Relaxed crystal structures

NiGe (Pnma), relaxed in PBE:
{"group": "Pnma", "cell": {"a": 5.368, "b": 3.505, "c": 5.834}, "sites": [["Ni", "4c", 0.0059, 0.25, 0.1906], ["Ge", "4c", 0.1898, 0.25, 0.5888]]}

Sc3Ni2Ge3 (Cmcm), relaxed in PBE:
{"group": "Cmcm", "cell": {"a": 4.057, "b": 9.842, "c": 13.389}, "sites": [["Sc", "8f", 0, 0.4174, 0.1107], ["Sc", "4c", 0, 0.1431, 0.25], ["Ni", "8f", 0, 0.7071, 0.1011], ["Ge", "8f", 0, 0.1212, 0.0394], ["Ge", "4c", 0, 0.8487, 0.25]]}

Sc2NiGe (Amm2), relaxed in PBE:
{"group": "Amm2", "cell": {"a": 4.049, "b": 3.529, "c": 10.096}, "sites": [["Sc", "2a", 0, 0, 0.142], ["Sc", "2b", 0.5, 0, 0.8538], ["Ni", "2a", 0, 0, 0.421], ["Ge", "2b", 0.5, 0, 0.5719]]}

Sc2NiGe (Pnma), relaxed in PBE:
{"group": "Pnma", "cell": {"a": 7.257, "b": 4.008, "c": 10.213}, "sites": [["Sc", "4c", 0.7002, 0.25, 0.5425], ["Sc", "4c", 0.9536, 0.25, 0.2901], ["Ni", "4c", 0.0783, 0.25, 0.5323], ["Ge", "4c", 0.3433, 0.25, 0.6687]]}

YNiGe (Pnma), relaxed in PBE:
{"group": "Pnma", "cell": {"a": 6.948, "b": 4.235, "c": 7.304}, "sites": [["Y", "4c", -0.0073, 0.25, 0.7064], ["Ni", "4c", 0.1922, 0.25, 0.0815], ["Ge", "4c", 0.8033, 0.25, 0.0888]]}

Sc2NiGe (P21/m), relaxed in PBE:
{"group": "P2_1/m", "cell": {"a": 7.052, "b": 4.023, "c": 5.43, "beta": 110.34}, "sites": [["Sc", "2e", 0.942, 0.25, 0.7068], ["Sc", "2e", 0.4114, 0.25, 0.7243], ["Ni", "2e", 0.7891, 0.25, 0.1369], ["Ge", "2e", 0.2892, 0.25, 0.1687]]}

NiAlGe (F-43m), relaxed in PBE:
{"group": "F-43m", "cell": {"a": 5.652}, "sites": [["Ni", "4a", 0, 0, 0], ["Al", "4c", 0.25, 0.25, 0.25], ["Ge", "4d", 0.75, 0.75, 0.75]]}

Sc2NiGe (Pmn21), relaxed in PBE:
{"group": "Pmn2_1", "cell": {"a": 4.02, "b": 6.665, "c": 5.394}, "sites": [["Sc", "2a", 0, 0.9404, 0.135], ["Sc", "2a", 0, 0.4068, 0.3582], ["Ni", "2a", 0, 0.7798, 0.6263], ["Ge", "2a", 0, 0.3016, 0.854]]}

NiGeSi2 (R-3m), relaxed in PBE:
{"group": "R-3m", "cell": {"a": 3.902, "c": 30.492}, "sites": [["Ni", "6c", 0, 0, 0.2873], ["Si", "6c", 0, 0, 0.3637], ["Si", "6c", 0, 0, 0.0725], ["Ge", "6c", 0, 0, 0.1516]]}
